Relaxed structures from a DFT study of acetone adsorbed on Si(100)-(2×1), with one Cl on each dimer atom

They can include metastable forms and reference structures, such as a clean host or a free molecule. Learned potentials proposed many of the starting structures, and made any amorphous part.

A slab (C3Cl8H22OSi56), relaxed in r2SCAN+rVV10 with the first 32 atoms held:
90
Lattice="10.8715 0 0 0 10.8715 0 0 0 32" pbc="T T F"
H 0.805 0.805 5.004
H 6.24 0.804 5
H 1.913 1.913 5.004
H 7.35 1.914 5
H 3.523 3.523 5.004
H 8.958 3.522 5
H 4.63 4.63 5.004
H 10.068 4.632 5
H 0.804 6.24 5
H 6.241 6.241 5.004
H 7.348 7.348 5.004
H 1.914 7.35 5
H 3.522 8.958 5
H 8.959 8.959 5.004
H 4.632 10.068 5
H 10.066 10.066 5.004
Si 0 0 5.927
Si 5.436 0 5.927
Si 2.718 2.718 5.927
Si 8.154 2.718 5.927
Si 0 5.436 5.927
Si 5.436 5.436 5.927
Si 2.718 8.154 5.927
Si 8.154 8.154 5.927
Si 4.077 1.359 7.286
Si 9.513 1.359 7.286
Si 1.359 4.077 7.286
Si 6.795 4.077 7.286
Si 4.077 6.795 7.286
Si 9.513 6.795 7.286
Si 1.359 9.513 7.286
Si 6.795 9.513 7.286
Si 8.132 0.022 8.642
Si 5.457 2.697 8.643
Si 10.85 2.74 8.642
Si 8.176 5.414 8.643
Si 2.696 5.458 8.643
Si 0.022 8.132 8.643
Si 5.415 8.175 8.642
Si 2.74 10.85 8.643
Si 1.359 1.36 9.921
Si 4.077 4.079 9.923
Si 6.795 6.795 9.923
Si 9.512 9.512 9.921
Si 6.795 1.36 10.077
Si 9.514 4.078 10.077
Si 1.359 6.794 10.078
Si 4.077 9.512 10.077
Si -0.001 0 11.241
Si 2.718 2.719 11.244
Si 5.435 5.439 11.246
Si 8.154 8.153 11.244
Si 8.155 2.719 11.473
Si 0 5.436 11.476
Si 2.719 8.152 11.474
Si 5.438 10.87 11.472
Si 9.58 1.295 12.723
Si 4.01 1.421 12.72
Si 1.425 4.011 12.728
Si 6.732 4.146 12.724
Si 4.145 6.732 12.731
Si 9.446 6.86 12.727
Si 6.859 9.444 12.725
Si 1.293 9.578 12.719
Si 2.216 0.498 13.935
Si 0.508 2.21 13.938
Si 4.932 3.22 13.926
Si 3.223 4.932 13.941
Si 7.646 5.944 13.942
Si 10.371 8.657 13.937
Si 8.659 10.367 13.93
Si 5.936 7.658 13.954
Cl 0.019 2.701 15.879
Cl 5.441 2.715 15.865
Cl 2.739 5.417 15.882
Cl 8.149 5.439 15.876
Cl 5.433 8.178 15.875
Cl 10.869 8.166 15.872
Cl 2.718 10.845 15.857
Cl 8.164 10.868 15.868
H 6.438 1.152 18.317
H 3.878 1.908 18.264
O 4.256 9.777 18.427
H 6.73 10.273 18.545
C 4.681 10.864 18.753
C 6.157 0.262 18.885
C 3.762 1.151 19.045
H 2.727 0.818 19.07
H 6.397 0.472 19.931
H 4.032 1.632 19.988

A slab (C3Cl8H22OSi56), relaxed in r2SCAN+rVV10 with the first 32 atoms held:
90
Lattice="10.8715 0 0 0 10.8715 0 0 0 32" pbc="T T F"
H 0.805 0.805 5.004
H 6.24 0.804 5
H 1.913 1.913 5.004
H 7.35 1.914 5
H 3.523 3.523 5.004
H 8.958 3.522 5
H 4.63 4.63 5.004
H 10.068 4.632 5
H 0.804 6.24 5
H 6.241 6.241 5.004
H 7.348 7.348 5.004
H 1.914 7.35 5
H 3.522 8.958 5
H 8.959 8.959 5.004
H 4.632 10.068 5
H 10.066 10.066 5.004
Si 0 0 5.927
Si 5.436 0 5.927
Si 2.718 2.718 5.927
Si 8.154 2.718 5.927
Si 0 5.436 5.927
Si 5.436 5.436 5.927
Si 2.718 8.154 5.927
Si 8.154 8.154 5.927
Si 4.077 1.359 7.286
Si 9.513 1.359 7.286
Si 1.359 4.077 7.286
Si 6.795 4.077 7.286
Si 4.077 6.795 7.286
Si 9.513 6.795 7.286
Si 1.359 9.513 7.286
Si 6.795 9.513 7.286
Si 8.132 0.022 8.643
Si 5.458 2.696 8.643
Si 10.85 2.74 8.643
Si 8.176 5.414 8.642
Si 2.696 5.458 8.642
Si 0.021 8.133 8.643
Si 5.415 8.176 8.643
Si 2.74 10.851 8.643
Si 1.359 1.359 9.922
Si 4.077 4.077 9.921
Si 6.797 6.796 9.921
Si 9.513 9.514 9.924
Si 6.795 1.359 10.077
Si 9.512 4.077 10.077
Si 1.358 6.795 10.076
Si 4.077 9.514 10.077
Si 0.001 0 11.246
Si 2.719 2.717 11.244
Si 5.438 5.436 11.239
Si 8.155 8.154 11.246
Si 5.437 0.001 11.475
Si 8.154 2.717 11.475
Si 10.869 5.437 11.473
Si 2.716 8.156 11.471
Si 9.577 1.292 12.728
Si 4.011 1.424 12.726
Si 1.423 4.012 12.721
Si 6.728 4.142 12.724
Si 4.144 6.731 12.715
Si 9.449 6.863 12.728
Si 6.862 9.448 12.726
Si 1.291 9.576 12.726
Si 2.217 0.498 13.94
Si 0.509 2.211 13.933
Si 4.928 3.224 13.937
Si 3.221 4.937 13.926
Si 7.645 5.942 13.931
Si 5.935 7.652 13.937
Si 8.66 10.364 13.942
Si 10.373 8.653 13.95
Cl 2.706 0.005 15.876
Cl 0.021 2.706 15.878
Cl 5.414 2.737 15.879
Cl 8.13 5.446 15.873
Cl 2.725 5.469 15.851
Cl 5.434 8.142 15.87
Cl 0.022 8.162 15.876
Cl 8.158 10.866 15.875
H 10.57 5.128 17.565
C 10.611 5.635 18.534
H 9.955 6.502 18.498
H 1.997 4.079 18.617
O 1.532 7.198 18.593
C 1.166 6.057 18.774
C 2.112 4.977 19.23
H 3.139 5.33 19.195
H 10.269 4.918 19.282
H 1.859 4.691 20.255

A slab (C3Cl8H22OSi56), relaxed in r2SCAN+rVV10 with the first 32 atoms held:
90
Lattice="10.8715 0 0 0 10.8715 0 0 0 32" pbc="T T F"
H 0.805 0.805 5.004
H 6.24 0.804 5
H 1.913 1.913 5.004
H 7.35 1.914 5
H 3.523 3.523 5.004
H 8.958 3.522 5
H 4.63 4.63 5.004
H 10.068 4.632 5
H 0.804 6.24 5
H 6.241 6.241 5.004
H 7.348 7.348 5.004
H 1.914 7.35 5
H 3.522 8.958 5
H 8.959 8.959 5.004
H 4.632 10.068 5
H 10.066 10.066 5.004
Si 0 0 5.927
Si 5.436 0 5.927
Si 2.718 2.718 5.927
Si 8.154 2.718 5.927
Si 0 5.436 5.927
Si 5.436 5.436 5.927
Si 2.718 8.154 5.927
Si 8.154 8.154 5.927
Si 4.077 1.359 7.286
Si 9.513 1.359 7.286
Si 1.359 4.077 7.286
Si 6.795 4.077 7.286
Si 4.077 6.795 7.286
Si 9.513 6.795 7.286
Si 1.359 9.513 7.286
Si 6.795 9.513 7.286
Si 8.132 0.022 8.643
Si 5.458 2.696 8.642
Si 10.85 2.74 8.643
Si 8.176 5.414 8.642
Si 2.696 5.457 8.643
Si 0.021 8.133 8.642
Si 5.415 8.176 8.643
Si 2.74 10.85 8.642
Si 1.359 1.358 9.921
Si 4.077 4.075 9.922
Si 6.796 6.795 9.922
Si 9.512 9.513 9.923
Si 6.795 1.36 10.078
Si 9.511 4.077 10.077
Si 1.358 6.795 10.076
Si 4.077 9.514 10.076
Si -0.001 0.001 11.244
Si 2.719 2.714 11.243
Si 5.437 5.434 11.242
Si 8.155 8.153 11.246
Si 5.436 0.002 11.475
Si 8.154 2.719 11.477
Si 10.869 5.437 11.474
Si 2.715 8.157 11.47
Si 9.58 1.294 12.727
Si 4.009 1.422 12.73
Si 1.421 4.008 12.718
Si 6.73 4.145 12.729
Si 4.144 6.734 12.714
Si 9.448 6.862 12.731
Si 6.861 9.449 12.723
Si 1.294 9.583 12.723
Si 0.508 2.212 13.939
Si 4.929 3.225 13.936
Si 3.219 4.935 13.917
Si 7.644 5.948 13.941
Si 5.932 7.657 13.936
Si 10.373 8.659 13.941
Si 8.658 10.367 13.938
Si 2.217 0.498 13.951
Cl 0.004 2.721 15.872
Cl 5.408 2.746 15.883
Cl 2.699 5.439 15.85
Cl 8.131 5.459 15.884
Cl 0.018 8.179 15.874
Cl 5.392 8.16 15.854
Cl 2.704 10.845 15.873
Cl 8.153 10.864 15.872
O 3.022 8.409 18.148
H 4.627 5.889 18.273
H 1.002 6.912 18.527
C 3.105 7.319 18.668
H 2.013 5.458 18.804
H 5.233 7.423 18.93
C 1.881 6.517 19.033
C 4.434 6.688 18.996
H 4.418 6.224 19.984
H 1.729 6.589 20.114

A slab (C3Cl8H22OSi56), relaxed in r2SCAN+rVV10 with the first 32 atoms held:
90
Lattice="10.8715 0 0 0 10.8715 0 0 0 32" pbc="T T F"
H 0.805 0.805 5.004
H 6.24 0.804 5
H 1.913 1.913 5.004
H 7.35 1.914 5
H 3.523 3.523 5.004
H 8.958 3.522 5
H 4.63 4.63 5.004
H 10.068 4.632 5
H 0.804 6.24 5
H 6.241 6.241 5.004
H 7.348 7.348 5.004
H 1.914 7.35 5
H 3.522 8.958 5
H 8.959 8.959 5.004
H 4.632 10.068 5
H 10.066 10.066 5.004
Si 0 0 5.927
Si 5.436 0 5.927
Si 2.718 2.718 5.927
Si 8.154 2.718 5.927
Si 0 5.436 5.927
Si 5.436 5.436 5.927
Si 2.718 8.154 5.927
Si 8.154 8.154 5.927
Si 4.077 1.359 7.286
Si 9.513 1.359 7.286
Si 1.359 4.077 7.286
Si 6.795 4.077 7.286
Si 4.077 6.795 7.286
Si 9.513 6.795 7.286
Si 1.359 9.513 7.286
Si 6.795 9.513 7.286
Si 8.133 0.021 8.643
Si 5.458 2.696 8.643
Si 10.85 2.74 8.642
Si 8.176 5.414 8.643
Si 2.696 5.458 8.642
Si 0.022 8.132 8.643
Si 5.414 8.175 8.642
Si 2.74 10.85 8.643
Si 1.358 1.359 9.921
Si 4.077 4.079 9.921
Si 6.795 6.796 9.922
Si 9.513 9.512 9.924
Si 6.796 1.359 10.076
Si 9.514 4.077 10.077
Si 1.359 6.795 10.078
Si 4.077 9.511 10.077
Si 0.001 0 11.245
Si 2.717 2.72 11.24
Si 5.436 5.438 11.243
Si 8.154 8.154 11.246
Si 8.156 2.717 11.473
Si 0 5.436 11.476
Si 2.718 8.153 11.475
Si 5.437 10.869 11.471
Si 9.578 1.292 12.727
Si 4.008 1.421 12.715
Si 1.425 4.01 12.726
Si 6.732 4.144 12.72
Si 4.144 6.73 12.727
Si 9.447 6.86 12.728
Si 6.86 9.447 12.727
Si 1.294 9.578 12.726
Si 2.22 0.5 13.941
Si 0.507 2.209 13.935
Si 4.936 3.215 13.923
Si 3.228 4.926 13.934
Si 7.647 5.94 13.939
Si 5.937 7.653 13.945
Si 10.369 8.658 13.939
Si 8.656 10.368 13.943
Cl 2.747 0.026 15.868
Cl 0.009 2.71 15.873
Cl 5.442 2.7 15.852
Cl 2.746 5.41 15.882
Cl 8.141 5.437 15.875
Cl 0.002 8.162 15.873
Cl 5.44 8.158 15.874
Cl 8.154 10.862 15.876
H 2.604 2.939 17.736
O 4.357 0.683 18.61
H 1.948 1.508 18.555
C 2.644 2.338 18.65
H 4.947 3.797 18.744
C 4.053 1.836 18.828
H 6.076 2.469 19.161
C 5.067 2.855 19.284
H 2.351 2.998 19.47
H 4.894 3.073 20.342

A slab (C3Cl8H22OSi56), relaxed in r2SCAN+rVV10 with the first 32 atoms held:
90
Lattice="10.8715 0 0 0 10.8715 0 0 0 32" pbc="T T F"
H 0.805 0.805 5.004
H 6.24 0.804 5
H 1.913 1.913 5.004
H 7.35 1.914 5
H 3.523 3.523 5.004
H 8.958 3.522 5
H 4.63 4.63 5.004
H 10.068 4.632 5
H 0.804 6.24 5
H 6.241 6.241 5.004
H 7.348 7.348 5.004
H 1.914 7.35 5
H 3.522 8.958 5
H 8.959 8.959 5.004
H 4.632 10.068 5
H 10.066 10.066 5.004
Si 0 0 5.927
Si 5.436 0 5.927
Si 2.718 2.718 5.927
Si 8.154 2.718 5.927
Si 0 5.436 5.927
Si 5.436 5.436 5.927
Si 2.718 8.154 5.927
Si 8.154 8.154 5.927
Si 4.077 1.359 7.286
Si 9.513 1.359 7.286
Si 1.359 4.077 7.286
Si 6.795 4.077 7.286
Si 4.077 6.795 7.286
Si 9.513 6.795 7.286
Si 1.359 9.513 7.286
Si 6.795 9.513 7.286
Si 8.131 0.018 8.638
Si 5.455 2.706 8.644
Si 10.864 2.74 8.626
Si 2.697 5.459 8.646
Si 0.03 8.123 8.639
Si 2.742 10.845 8.637
Si 8.147 5.431 8.655
Si 5.422 8.167 8.658
Si 1.362 1.355 9.91
Si 4.082 4.092 9.935
Si 9.506 9.492 9.904
Si 9.539 4.101 10.026
Si 6.756 6.777 9.997
Si 6.794 1.363 10.063
Si 1.365 6.791 10.088
Si 4.082 9.517 10.073
Si 2.73 2.711 11.225
Si 10.865 10.858 11.207
Si 8.17 8.149 11.264
Si 8.212 2.725 11.387
Si 5.373 5.418 11.365
Si 5.424 0.021 11.471
Si 10.859 5.435 11.477
Si 2.739 8.15 11.474
Si 9.555 1.269 12.669
Si 4.008 1.464 12.731
Si 1.389 3.939 12.677
Si 6.856 4.126 12.677
Si 6.846 9.455 12.701
Si 1.297 9.581 12.678
Si 9.477 6.883 12.78
Si 4.042 6.731 12.87
Si 2.214 0.476 13.91
Si 0.454 2.157 13.907
Si 7.658 5.953 13.948
Si 5.944 7.679 13.942
Si 10.377 8.738 13.94
Si 8.642 10.374 13.916
Si 5.376 2.931 14.005
Si 2.605 5.281 14.145
O 4.856 4.269 14.795
Cl 0.968 6.027 15.154
Cl 6.081 1.655 15.435
H 2.936 2.483 15.496
C 3.643 4.534 15.548
Cl 10.643 2.642 15.795
Cl 2.759 10.71 15.8
Cl 8.103 5.462 15.903
Cl 5.715 8.449 15.853
Cl 8.418 10.729 15.931
Cl 10.796 8.689 15.964
C 3.113 3.287 16.21
H 4.269 6.52 16.193
C 3.97 5.564 16.611
H 2.17 3.499 16.711
H 3.831 2.923 16.948
H 4.792 5.189 17.228
H 3.099 5.729 17.246
